Relaxed structures: P-3m1 ZrSe2(0001) on P-4m2 AlGaAs2(112) [zincblende (110)]

11 cells of ZrSe2(0001) on 3 of AlGaAs2(112), with [5-4-10] along [20-1]; the film is strained by +2.6% and −3.6% in the plane and +1.2% along its normal. The learned potential PET-MAD placed the film on the substrate, for up to three pairs of terminations. DFT then relaxed up to 6 Å on each side of the interface, with the rest of the substrate held and the rest of the film rigid, and the same atoms of each slab alone.

The interface (33 Al, 66 As, 33 Ga, 88 Se and 44 Zr atoms), relaxed in r2SCAN+rVV10:
264
Lattice="5.6511 8.0066 0 -11.3021 8.0066 0 0 0 60.48" pbc="T T F"
As -1.607 1.961 7.59
As -7.23 5.956 7.599
As -1.579 5.956 7.599
As 4.072 5.956 7.599
As -7.258 9.968 7.59
As -1.607 9.968 7.59
Ga -0.419 3.949 8.276
Al -6.07 7.971 8.264
Al -0.419 7.971 8.264
Al 5.232 7.971 8.264
Ga -6.07 11.956 8.276
Ga -0.419 11.956 8.276
Al -2.811 5.964 9.723
Al 2.84 5.964 9.723
Ga -8.463 9.955 9.749
Ga -2.812 9.955 9.749
Ga 2.84 9.955 9.749
Al -2.811 13.971 9.723
As -4.227 3.96 9.848
As 1.424 3.96 9.848
As -9.885 7.957 9.834
As -4.234 7.957 9.834
As 1.417 7.957 9.834
As -4.227 11.967 9.848
As -1.431 1.963 11.816
Al -0.01 3.962 11.844
As -7.097 5.951 11.797
As -1.446 5.951 11.797
Ga -5.672 7.954 11.842
Ga -0.021 7.954 11.842
As -7.082 9.97 11.816
As -1.431 9.97 11.816
Al -5.661 11.969 11.844
Al -0.01 11.969 11.844
As -7.097 13.958 11.797
Ga -5.672 15.961 11.842
As -4.238 3.95 13.822
As 1.413 3.95 13.822
Ga -2.826 5.953 13.825
Ga 2.825 5.953 13.825
As -9.889 7.957 13.827
As -4.238 7.957 13.827
As 1.413 7.957 13.827
Al -8.477 9.957 13.825
Al -2.826 9.957 13.825
Al 2.826 9.957 13.825
As -4.238 11.956 13.822
Ga -2.825 13.96 13.825
As -1.413 1.955 15.824
Ga 0 3.959 15.826
As -7.064 5.963 15.828
As -1.413 5.963 15.828
Al -5.651 7.962 15.826
Al 0 7.962 15.826
As -7.064 9.962 15.824
As -1.413 9.962 15.824
Ga -5.651 11.966 15.826
Ga 0 11.966 15.826
As -7.064 13.969 15.828
Al -5.651 15.969 15.826
As -4.238 3.969 17.83
As 1.413 3.969 17.83
Al -2.826 5.968 17.828
Al 2.826 5.968 17.828
As -9.889 7.968 17.826
As -4.238 7.968 17.826
As 1.413 7.968 17.826
Ga -8.477 9.971 17.828
Ga -2.825 9.971 17.828
Ga 2.826 9.971 17.828
As -4.238 11.975 17.83
Al -2.825 13.975 17.828
As -1.413 1.974 19.832
Al 0 3.974 19.83
As -7.064 5.973 19.827
As -1.413 5.973 19.827
Ga -5.651 7.977 19.83
Ga 0 7.977 19.83
As -7.064 9.981 19.832
As -1.413 9.981 19.832
Al -5.651 11.98 19.83
Al 0 11.98 19.83
As -7.064 13.98 19.827
Ga -5.651 15.984 19.83
As -4.238 3.979 21.829
As 1.413 3.979 21.829
Ga -2.826 5.983 21.831
Ga 2.825 5.983 21.831
As -9.889 7.987 21.833
As -4.238 7.987 21.833
As 1.413 7.987 21.833
Al -8.477 9.986 21.831
Al -2.825 9.986 21.831
Al 2.826 9.986 21.831
As -4.238 11.986 21.829
Ga -2.826 13.989 21.831
As -1.425 1.968 23.845
Ga -0.008 3.975 23.82
Al -5.664 7.978 23.812
Al -0.006 7.973 23.817
As -7.082 9.98 23.846
As -1.426 9.976 23.84
Ga -5.664 11.987 23.816
Ga -0.014 11.986 23.812
Al -5.655 15.981 23.822
As -7.091 5.98 23.853
As -1.435 5.976 23.852
As 4.212 5.981 23.856
As -4.226 3.97 25.819
As 1.421 3.973 25.841
As -9.871 7.975 25.828
As -4.219 7.973 25.804
As 1.429 7.975 25.818
As -4.224 11.977 25.827
Al -2.805 5.97 25.912
Al 2.847 5.971 25.922
Ga -8.453 9.981 25.908
Ga -2.802 9.979 25.896
Ga 2.849 9.982 25.901
Al -2.802 13.975 25.92
Al -0.41 3.969 27.423
Ga -6.035 7.968 27.393
Ga -0.408 7.977 27.39
Ga 5.254 7.988 27.415
Al -6.041 11.966 27.418
Al -0.399 11.954 27.396
As -7.215 5.961 28.041
As -1.595 5.983 28.047
As 4.079 5.973 28.046
As -1.61 1.968 28.062
As -7.233 9.955 28.055
As -1.608 9.963 28.055
Se -4.274 5.867 31.13
Se -4.785 9.512 31.137
Se 1.889 10.231 31.142
Se -0.147 0.767 31.157
Se -0.653 4.402 31.159
Se 2.405 6.593 31.165
Se -7.861 7.337 31.18
Se -1.17 8.05 31.16
Se -8.382 10.972 31.183
Se -1.691 11.699 31.17
Se -5.292 13.144 31.153
Zr -2.875 4.182 32.709
Zr -6.468 5.653 32.746
Zr 0.212 6.371 32.744
Zr -3.38 7.824 32.703
Zr 3.286 8.55 32.727
Zr -0.303 10.015 32.742
Zr -3.891 11.463 32.725
Zr -7.503 12.923 32.749
Zr -4.404 15.101 32.736
Zr 0.729 2.726 32.751
Zr -6.984 9.289 32.751
Se -1.49 2.514 34.298
Se -5.061 3.973 34.306
Se 1.601 4.699 34.324
Se -2.003 6.147 34.29
Se 4.688 6.886 34.307
Se -5.568 7.613 34.306
Se 1.094 8.34 34.314
Se -9.183 9.06 34.322
Se -2.51 9.782 34.297
Se -6.089 11.252 34.312
Se -3.018 13.425 34.31
Se -0.066 0.861 37.352
Se -0.58 4.5 37.352
Se -4.176 5.956 37.352
Se 2.503 6.683 37.352
Se -7.772 7.411 37.352
Se -1.094 8.139 37.352
Se -4.69 9.595 37.352
Se 1.989 10.323 37.352
Se -8.286 11.051 37.352
Se -1.607 11.778 37.352
Se -5.203 13.234 37.352
Zr 0.81 2.818 38.93
Zr -2.786 4.273 38.93
Zr -6.382 5.729 38.93
Zr 0.296 6.457 38.93
Zr -9.979 7.185 38.93
Zr -3.3 7.913 38.93
Zr 3.379 8.641 38.93
Zr -6.896 9.368 38.93
Zr -0.218 10.096 38.93
Zr -3.814 11.552 38.93
Zr -7.41 13.008 38.93
Se -1.397 2.59 40.508
Se -4.993 4.046 40.508
Se 1.686 4.774 40.508
Se -1.911 6.23 40.508
Se 4.768 6.958 40.508
Se -5.507 7.686 40.508
Se 1.172 8.413 40.508
Se -9.103 9.141 40.508
Se -2.424 9.869 40.508
Se -6.021 11.325 40.508
Se -2.938 13.508 40.508
Se -0.066 0.861 43.622
Se -0.58 4.5 43.622
Se -4.176 5.956 43.622
Se 2.503 6.683 43.622
Se -7.772 7.411 43.622
Se -1.094 8.139 43.622
Se -4.69 9.595 43.622
Se 1.989 10.323 43.622
Se -8.286 11.051 43.622
Se -1.607 11.778 43.622
Se -5.203 13.234 43.622
Zr 0.81 2.818 45.2
Zr -2.786 4.273 45.2
Zr -6.382 5.729 45.2
Zr 0.296 6.457 45.2
Zr -9.979 7.185 45.2
Zr -3.3 7.913 45.2
Zr 3.379 8.641 45.2
Zr -6.896 9.368 45.2
Zr -0.218 10.096 45.2
Zr -3.814 11.552 45.2
Zr -7.41 13.008 45.2
Se -1.397 2.59 46.778
Se -4.993 4.046 46.778
Se 1.686 4.774 46.778
Se -1.911 6.23 46.778
Se 4.768 6.958 46.778
Se -5.507 7.686 46.778
Se 1.172 8.413 46.778
Se -9.103 9.141 46.778
Se -2.424 9.869 46.778
Se -6.021 11.325 46.778
Se -2.938 13.508 46.778
Se 0.004 0.906 49.793
Se -0.509 4.545 49.793
Se -4.106 6.001 49.793
Se 2.573 6.729 49.793
Se -7.702 7.457 49.793
Se -1.023 8.185 49.793
Se -4.619 9.64 49.793
Se 2.059 10.368 49.793
Se -8.215 11.096 49.793
Se -1.537 11.824 49.793
Se -5.133 13.28 49.793
Zr 0.89 2.878 51.36
Zr -2.706 4.334 51.36
Zr -6.302 5.79 51.36
Zr 0.376 6.517 51.36
Zr -9.898 7.245 51.36
Zr -3.22 7.973 51.36
Zr 3.459 8.701 51.36
Zr -6.816 9.429 51.36
Zr -0.137 10.157 51.36
Zr -3.733 11.612 51.36
Zr -7.33 13.068 51.36
Se -1.316 2.65 52.934
Se -4.912 4.106 52.934
Se 1.766 4.833 52.934
Se -1.83 6.289 52.934
Se 4.849 7.017 52.934
Se -5.426 7.745 52.934
Se 1.253 8.473 52.934
Se -9.022 9.201 52.934
Se -2.343 9.929 52.934
Se -5.939 11.384 52.934
Se -2.857 13.568 52.934

The strained slab of P-3m1 ZrSe2(0001) alone (88 Se and 44 Zr atoms), relaxed in r2SCAN+rVV10:
132
Lattice="5.6511 8.0066 0 -11.3021 8.0066 0 0 0 35.84" pbc="T T F"
Se -0.153 0.772 7.056
Se -0.665 4.412 7.053
Se -4.265 5.868 7.055
Se 2.416 6.595 7.056
Se -7.859 7.323 7.057
Se -1.18 8.051 7.054
Se -4.777 9.507 7.055
Se 1.902 10.233 7.054
Se -8.372 10.962 7.056
Se -1.694 11.692 7.055
Se -5.291 13.147 7.056
Zr 0.724 2.727 8.629
Zr -2.87 4.186 8.623
Zr -6.468 5.64 8.634
Zr 0.214 6.368 8.628
Zr -3.383 7.823 8.626
Zr 3.293 8.552 8.63
Zr -6.982 9.279 8.63
Zr -0.304 10.009 8.627
Zr -3.899 11.461 8.627
Zr -7.496 12.918 8.63
Zr -4.412 15.1 8.629
Se -1.474 2.518 10.193
Se -5.067 3.971 10.193
Se 1.609 4.7 10.195
Se -1.987 6.155 10.192
Se 4.692 6.884 10.194
Se -5.581 7.612 10.195
Se 1.096 8.34 10.194
Se -9.179 9.067 10.195
Se -2.5 9.795 10.193
Se -6.096 11.251 10.194
Se -3.015 13.434 10.196
Se -0.064 0.836 13.205
Se -0.578 4.475 13.205
Se -4.174 5.931 13.205
Se 2.505 6.659 13.205
Se -7.77 7.387 13.205
Se -1.091 8.114 13.205
Se -4.688 9.57 13.205
Se 1.991 10.298 13.205
Se -8.284 11.026 13.205
Se -1.605 11.754 13.205
Se -5.201 13.21 13.205
Zr 0.812 2.793 14.783
Zr -2.784 4.249 14.783
Zr -6.38 5.704 14.783
Zr 0.298 6.432 14.783
Zr -9.976 7.16 14.783
Zr -3.298 7.888 14.783
Zr 3.381 8.616 14.783
Zr -6.894 9.344 14.783
Zr -0.215 10.072 14.783
Zr -3.812 11.527 14.783
Zr -7.408 12.983 14.783
Se -1.395 2.566 16.361
Se -4.991 4.021 16.361
Se 1.688 4.749 16.361
Se -1.908 6.205 16.361
Se 4.77 6.933 16.361
Se -5.505 7.661 16.361
Se 1.174 8.389 16.361
Se -9.101 9.117 16.361
Se -2.422 9.844 16.361
Se -6.018 11.3 16.361
Se -2.936 13.484 16.361
Se -0.064 0.836 19.475
Se -0.578 4.475 19.475
Se -4.174 5.931 19.475
Se 2.505 6.659 19.475
Se -7.77 7.387 19.475
Se -1.091 8.114 19.475
Se -4.688 9.57 19.475
Se 1.991 10.298 19.475
Se -8.284 11.026 19.475
Se -1.605 11.754 19.475
Se -5.201 13.21 19.475
Zr 0.812 2.793 21.053
Zr -2.784 4.249 21.053
Zr -6.38 5.704 21.053
Zr 0.298 6.432 21.053
Zr -9.976 7.16 21.053
Zr -3.298 7.888 21.053
Zr 3.381 8.616 21.053
Zr -6.894 9.344 21.053
Zr -0.215 10.072 21.053
Zr -3.812 11.527 21.053
Zr -7.408 12.983 21.053
Se -1.395 2.566 22.631
Se -4.991 4.021 22.631
Se 1.688 4.749 22.631
Se -1.908 6.205 22.631
Se 4.77 6.933 22.631
Se -5.505 7.661 22.631
Se 1.174 8.389 22.631
Se -9.101 9.117 22.631
Se -2.422 9.844 22.631
Se -6.018 11.3 22.631
Se -2.936 13.484 22.631
Se 0.007 0.881 25.646
Se -0.507 4.521 25.646
Se -4.103 5.976 25.646
Se 2.575 6.704 25.646
Se -7.7 7.432 25.646
Se -1.021 8.16 25.646
Se -4.617 9.616 25.646
Se 2.061 10.344 25.646
Se -8.213 11.072 25.646
Se -1.535 11.799 25.646
Se -5.131 13.255 25.646
Zr 0.892 2.853 27.213
Zr -2.704 4.309 27.213
Zr -6.3 5.765 27.213
Zr 0.379 6.493 27.213
Zr -9.896 7.221 27.213
Zr -3.218 7.948 27.213
Zr 3.461 8.676 27.213
Zr -6.814 9.404 27.213
Zr -0.135 10.132 27.213
Zr -3.731 11.588 27.213
Zr -7.327 13.043 27.213
Se -1.314 2.625 28.787
Se -4.91 4.081 28.787
Se 1.769 4.809 28.787
Se -1.827 6.264 28.787
Se 4.851 6.992 28.787
Se -5.424 7.72 28.787
Se 1.255 8.448 28.787
Se -9.02 9.176 28.787
Se -2.341 9.904 28.787
Se -5.937 11.36 28.787
Se -2.855 13.543 28.787
